Relaxed structures: P63/mmc Er(0001) on Fm-3m Cs2SnCl6(111)

4 cells of Er(0001) on 1 of Cs2SnCl6(111), with [1-210] along [10-1]; the film is strained by +1.9% and +1.9% in the plane and −1.4% along its normal. The learned potential PET-MAD placed the film on the substrate, for up to three pairs of terminations. DFT then relaxed up to 6 Å on each side of the interface, with the rest of the substrate held and the rest of the film rigid, and the same atoms of each slab alone.

The interface (Cl24Cs8Er20Sn4), relaxed in r2SCAN+rVV10:
56
Lattice="7.2744 0 0 -3.6372 6.2998 0 0 0 50.4" pbc="T T F"
Cl 1.733 1.007 7.269
Cl 5.534 1.004 7.272
Cs -0.001 4.2 7.255
Cl 3.634 4.295 7.267
Sn 7.271 0.001 8.669
Cl -0.002 1.998 10.102
Cl -1.909 5.303 10.101
Cl 1.906 5.302 10.101
Cs 3.64 2.105 10.202
Cs 0 0 13.173
Cl 3.637 0.098 13.242
Cl 1.904 3.101 13.242
Cl 5.371 3.101 13.242
Sn 3.637 2.1 14.658
Cl 1.904 1.099 16.073
Cl 5.371 1.099 16.073
Cl 3.637 4.102 16.073
Cs 0 4.2 16.143
Cs 3.637 2.1 19.113
Cl 0 2.198 19.182
Cl -1.734 5.201 19.182
Cl 1.734 5.201 19.182
Sn 0 4.2 20.597
Cl -1.734 3.199 22.013
Cl 1.734 3.199 22.013
Cl 0 6.202 22.013
Cs 0 0 22.082
Cs 0.002 4.209 24.816
Cl 1.796 1.047 25.451
Cl 5.488 1.047 25.547
Cl 3.635 4.245 25.481
Sn 0.041 0.007 26.901
Cs 3.586 2.126 28.206
Cl 0.146 2.074 29.984
Cl -1.705 5.274 29.984
Cl 1.983 5.264 29.985
Er 0.142 4.204 31.835
Er 1.942 1.042 31.918
Er 5.617 1.044 31.903
Er 3.781 4.225 31.912
Er 0.144 0.003 34.551
Er -1.666 3.158 34.571
Er 1.956 3.158 34.573
Er 0.145 6.295 34.572
Er 1.96 1.057 37.312
Er 5.597 1.057 37.312
Er 0.141 4.207 37.312
Er 3.779 4.207 37.312
Er 0.145 0.006 40.158
Er 3.782 0.006 40.158
Er -1.674 3.156 40.158
Er 1.963 3.156 40.158
Er 1.971 1.05 42.89
Er 5.609 1.05 42.89
Er 0.153 4.2 42.89
Er 3.79 4.2 42.89

The strained slab of P63/mmc Er(0001) alone (Er20), relaxed in r2SCAN+rVV10:
20
Lattice="7.2744 0 0 -3.6372 6.2998 0 0 0 25.6" pbc="T T F"
Er 1.966 1.061 7.393
Er 5.603 1.061 7.393
Er 0.147 4.211 7.394
Er 3.784 4.21 7.393
Er 0.155 0.008 10.063
Er 3.792 0.008 10.064
Er -1.664 3.158 10.063
Er 1.973 3.158 10.064
Er 1.965 1.065 12.81
Er 5.602 1.065 12.81
Er 0.147 4.215 12.81
Er 3.784 4.215 12.81
Er 0.15 0.014 15.656
Er 3.787 0.014 15.656
Er -1.669 3.164 15.656
Er 1.968 3.164 15.656
Er 1.977 1.058 18.388
Er 5.614 1.058 18.388
Er 0.158 4.208 18.388
Er 3.795 4.208 18.388
